Relaxed crystal structures

Li2CuSn2 (I41/amd), relaxed in r2SCAN:
{"group": "I4_1/amd", "origin": 2, "cell": {"a": 4.422, "c": 19.243}, "sites": [["Cu", "4b", 0, 0.25, 0.375], ["Sn", "8e", 0, 0.25, 0.0516], ["Li", "8e", 0, 0.25, 0.2013]]}

Li2AgSn2 (I41/amd), relaxed in r2SCAN:
{"group": "I4_1/amd", "origin": 2, "cell": {"a": 4.572, "c": 20.127}, "sites": [["Ag", "4b", 0, 0.25, 0.375], ["Sn", "8e", 0, 0.25, 0.0465], ["Li", "8e", 0, 0.25, 0.1998]]}

Li2InSn2 (I4/mmm), relaxed in r2SCAN:
{"group": "I4/mmm", "cell": {"a": 3.178, "c": 21.255}, "sites": [["In", "2a", 0, 0, 0], ["Li", "4e", 0, 0, 0.4085], ["Sn", "4e", 0, 0, 0.1855]]}

LiSn2As2 (R-3m), relaxed in r2SCAN:
{"group": "R-3m", "cell": {"a": 4.002, "c": 25.715}, "sites": [["Li", "3a", 0, 0, 0], ["As", "6c", 0, 0, 0.3985], ["Sn", "6c", 0, 0, 0.2145]]}

BiSn2Te2 (R-3m), relaxed in r2SCAN:
{"group": "R-3m", "cell": {"a": 4.423, "c": 28.103}, "sites": [["Bi", "3a", 0, 0, 0], ["Te", "6c", 0, 0, 0.4019], ["Sn", "6c", 0, 0, 0.1926]]}

BiSn2Te2 (R3m), relaxed in r2SCAN:
{"group": "R3m", "cell": {"a": 4.444, "c": 27.934}, "sites": [["Bi", "3a", 0, 0, 0], ["Te", "3a", 0, 0, 0.4146], ["Sn", "3a", 0, 0, 0.8081], ["Te", "3a", 0, 0, 0.2069], ["Sn", "3a", 0, 0, 0.6107]]}

Li2PbSn2 (Cmmm), relaxed in r2SCAN:
{"group": "Cmmm", "cell": {"a": 3.273, "b": 21.798, "c": 3.197}, "sites": [["Pb", "2a", 0, 0, 0], ["Li", "4j", 0, 0.4025, 0.5], ["Sn", "4i", 0, 0.1892, 0]]}

Li2MgSn2 (I4/mmm), relaxed in PBE:
{"group": "I4/mmm", "cell": {"a": 3.463, "c": 17.432}, "sites": [["Mg", "2a", 0, 0, 0], ["Sn", "4e", 0, 0, 0.3845], ["Li", "4e", 0, 0, 0.2077]]}

LiMg2Sn2 (I4/mmm), relaxed in PBE:
{"group": "I4/mmm", "cell": {"a": 3.741, "c": 16.637}, "sites": [["Li", "2a", 0, 0, 0], ["Sn", "4e", 0, 0, 0.3933], ["Mg", "4e", 0, 0, 0.1988]]}

LiMg2Sn2 (P-3m1), relaxed in r2SCAN:
{"group": "P-3m1", "cell": {"a": 4.782, "c": 6.254}, "sites": [["Li", "1a", 0, 0, 0], ["Sn", "2d", "1/3", "2/3", 0.1893], ["Mg", "2d", "1/3", "2/3", 0.6615]]}

LiMg2Sn2 (I4/mmm), relaxed in r2SCAN:
{"group": "I4/mmm", "cell": {"a": 3.692, "c": 16.885}, "sites": [["Li", "2a", 0, 0, 0], ["Sn", "4e", 0, 0, 0.3895], ["Mg", "4e", 0, 0, 0.1996]]}

LiMg2Sn2 (R-3m), relaxed in r2SCAN:
{"group": "R-3m", "cell": {"a": 4.769, "c": 17.811}, "sites": [["Li", "3a", 0, 0, 0], ["Mg", "6c", 0, 0, 0.212], ["Sn", "6c", 0, 0, 0.4088]]}

CaMg2Sn2 (I4/mmm), relaxed in r2SCAN:
{"group": "I4/mmm", "cell": {"a": 3.856, "c": 17.145}, "sites": [["Ca", "2a", 0, 0, 0], ["Sn", "4e", 0, 0, 0.3763], ["Mg", "4e", 0, 0, 0.2009]]}

Li2PbSn2 (I4mm), relaxed in r2SCAN:
{"group": "I4mm", "cell": {"a": 3.256, "c": 21.458}, "sites": [["Sn", "2a", 0, 0, 0], ["Li", "2a", 0, 0, 0.5864], ["Pb", "2a", 0, 0, 0.1882], ["Li", "2a", 0, 0, 0.4109], ["Sn", "2a", 0, 0, 0.8156]]}

Li2PbSn2 (P4/mmm), relaxed in r2SCAN:
{"group": "P4/mmm", "cell": {"a": 3.227, "c": 10.998}, "sites": [["Pb", "1a", 0, 0, 0], ["Li", "2h", 0.5, 0.5, 0.195], ["Sn", "2g", 0, 0, 0.3684]]}

CaIn2Sn2 (Cmmm), relaxed in PBE:
{"group": "Cmmm", "cell": {"a": 4.78, "b": 24.049, "c": 4.734}, "sites": [["Sn", "2b", 0.5, 0, 0], ["Sn", "2d", 0, 0, 0.5], ["Ca", "4i", 0, 0.0969, 0], ["Sn", "4j", 0, 0.3998, 0.5], ["In", "4i", 0, 0.2982, 0], ["In", "4j", 0, 0.2009, 0.5]]}

ScIn2Sn2 (Cmmm), relaxed in PBE:
{"group": "Cmmm", "cell": {"a": 4.471, "b": 24.907, "c": 4.561}, "sites": [["Sn", "2b", 0.5, 0, 0], ["Sn", "2d", 0, 0, 0.5], ["Sc", "4i", 0, 0.0852, 0], ["Sn", "4j", 0, 0.3994, 0.5], ["In", "4i", 0, 0.3054, 0], ["In", "4j", 0, 0.199, 0.5]]}

CaIn2Sn2 (Cmmm), relaxed in r2SCAN:
{"group": "Cmmm", "cell": {"a": 4.726, "b": 23.386, "c": 4.771}, "sites": [["Sn", "2b", 0.5, 0, 0], ["Sn", "2d", 0, 0, 0.5], ["Ca", "4i", 0, 0.0978, 0], ["Sn", "4j", 0, 0.3991, 0.5], ["In", "4i", 0, 0.2963, 0], ["In", "4j", 0, 0.2016, 0.5]]}
